Relaxed structures: In0.6875Ga0.3125P/Al0.875Ga0.125As on GaAs0.875Sb0.125(001)

Each layer is strained to the substrate's lattice, and an alloy is one quasirandom cell.

Bulk In0.6875Ga0.3125P, strained in its (001) plane (5 Ga, 11 In and 16 P atoms), relaxed in r2SCAN+rVV10:
32
Lattice="8.0723 0 0 0 8.0723 0 0 0 11.57" pbc="T T T"
In 4.054 4.054 0.638
In 8.056 4.056 0.635
Ga 4.055 8.055 0.64
In 8.057 8.051 0.638
P 2.131 0.001 2.045
P 2.019 4.034 2.114
P 6.055 4.042 2.144
P 5.943 8.06 2.074
In 2.059 2.013 3.616
In 6.015 2.011 3.624
In 2.063 6.058 3.608
In 6.017 6.058 3.616
P 0.002 2.007 5.09
P 8.068 6.066 5.06
P 4.035 2.121 5.213
P 4.05 5.954 5.183
Ga 4.051 4.056 6.604
In 8.052 4.054 6.593
In 4.055 8.058 6.588
In 8.049 8.056 6.587
P 2.123 4.135 7.987
P 2.017 7.975 8.044
P 6.05 0.003 8.128
P 5.945 4.036 8.07
In 2.05 2.023 9.401
Ga 6.012 2.016 9.41
Ga 2.056 6.056 9.393
Ga 6.021 6.058 9.401
P 0.004 6.041 10.644
P 7.969 2.028 10.727
P 4.13 1.922 10.843
P 4.037 6.147 10.76

Bulk Al0.875Ga0.125As, strained in its (001) plane (Al0.875Ga0.125As), relaxed in r2SCAN+rVV10:
{"group": "C2", "cell": {"a": 11.416, "b": 11.416, "c": 11.243, "beta": 90.0}, "sites": [["Al", "4c", 0.1248, 0.8749, 0.125], ["Al", "4c", 0.1249, 0.375, 0.6247], ["Al", "4c", 0.125, 0.6251, 0.875], ["Al", "4c", 0.125, 0.1251, 0.375], ["Al", "4c", 0.1251, 0.1248, 0.875], ["Al", "4c", 0.1252, 0.375, 0.125], ["Al", "4c", 0.1252, 0.8749, 0.6253], ["As", "2a", 0, 0.2501, 0], ["As", "2a", 0, 0.75, 0], ["As", "2b", 0, 0.2499, 0.5], ["As", "2b", 0, 0.7503, 0.5], ["As", "4c", 0.0001, 0.9999, 0.2501], ["As", "4c", 0.0002, 0.4998, 0.7502], ["As", "4c", 0.2498, 0.9999, 0.4998], ["As", "4c", 0.2499, 0.2502, 0.7501], ["As", "4c", 0.25, 0.4999, 0.9998], ["As", "4c", 0.25, 0.2499, 0.2499], ["Ga", "4c", 0.1249, 0.6249, 0.3751]]}

A superlattice of the two layers (21 Al, 24 As, 9 Ga, 18 In and 24 P atoms), relaxed in r2SCAN:
96
Lattice="8.0723 0 0 0 8.0723 0 0 0 34.2242" pbc="T T T"
In 4.031 4.03 0.642
In 0.005 0.006 0.713
Ga 4.033 0.004 0.68
In 0.006 4.031 0.653
P 2.14 0.006 2.111
P 5.935 0.015 2.094
P 6.051 4.021 2.131
P 2.023 4.033 2.151
In 2.064 6.053 3.647
In 6.014 6.052 3.6
In 2.062 2.022 3.661
In 6.011 2.022 3.656
P 8.07 2.01 5.117
P 8.053 6.066 5.069
P 4.038 2.127 5.244
P 4.063 5.953 5.195
Ga 4.055 4.063 6.623
In 8.046 4.06 6.608
In 4.057 8.056 6.6
In 8.043 8.053 6.604
P 2.122 4.138 7.993
P 6.046 0.003 8.144
P 5.942 4.038 8.081
P 2.017 7.974 8.056
In 2.051 2.028 9.409
Ga 6.007 2.02 9.417
Ga 2.057 6.052 9.399
Ga 6.017 6.054 9.407
P 0.002 6.028 10.638
P 7.965 2.043 10.727
P 4.037 6.14 10.766
P 4.13 1.929 10.856
In 4.057 4.058 12.23
In 8.049 4.061 12.22
Ga 4.059 8.049 12.204
In 8.053 8.047 12.169
P 5.963 8.044 13.619
P 2.112 8.067 13.572
P 2.014 4.037 13.697
P 6.056 4.055 13.747
In 2.039 1.984 15.153
In 6.036 1.981 15.167
In 2.039 6.084 15.16
In 6.037 6.085 15.214
P 0.006 1.992 16.677
P 4.033 2.006 16.714
P 0.017 6.076 16.697
P 4.023 6.063 16.733
Al 0.007 4.03 17.941
Al 0.007 0.003 17.986
Al 4.032 0.002 18.005
Ga 4.033 4.03 17.989
As 2.015 0.003 19.392
As 6.06 0 19.38
As 2.005 4.03 19.375
As 6.07 4.033 19.365
Al 2.018 2.019 20.78
Al 6.058 2.019 20.769
Al 2.018 6.051 20.771
Al 6.058 6.051 20.766
As 4.041 2.019 22.171
As 8.07 2.019 22.174
As 0 6.052 22.169
As 4.039 6.052 22.165
Al 0.001 4.038 23.566
Al 4.038 4.038 23.565
Al 0.001 8.07 23.567
Al 4.038 8.069 23.567
As 2.019 0 24.967
As 6.057 0.003 24.965
As 2.019 4.035 24.958
As 6.056 4.034 24.957
Al 2.015 2.024 26.36
Al 6.059 2.025 26.364
Al 2.014 6.047 26.356
Ga 6.057 6.049 26.36
As 4.037 2.021 27.747
As 4.034 6.052 27.748
As 0.001 2.031 27.766
As 0.003 6.042 27.766
Al 4.04 0.001 29.135
Al 8.071 0 29.139
Ga 4.038 4.038 29.152
Al 8.07 4.037 29.189
As 2.022 8.069 30.521
As 6.052 8.071 30.526
As 2.037 4.039 30.579
As 6.035 4.038 30.584
Al 2.039 1.991 31.943
Al 6.034 1.992 31.951
Al 2.039 6.081 31.953
Al 6.035 6.081 31.956
As 0.004 2.001 33.278
As 0.002 6.072 33.289
As 4.033 1.912 33.364
As 4.035 6.159 33.375
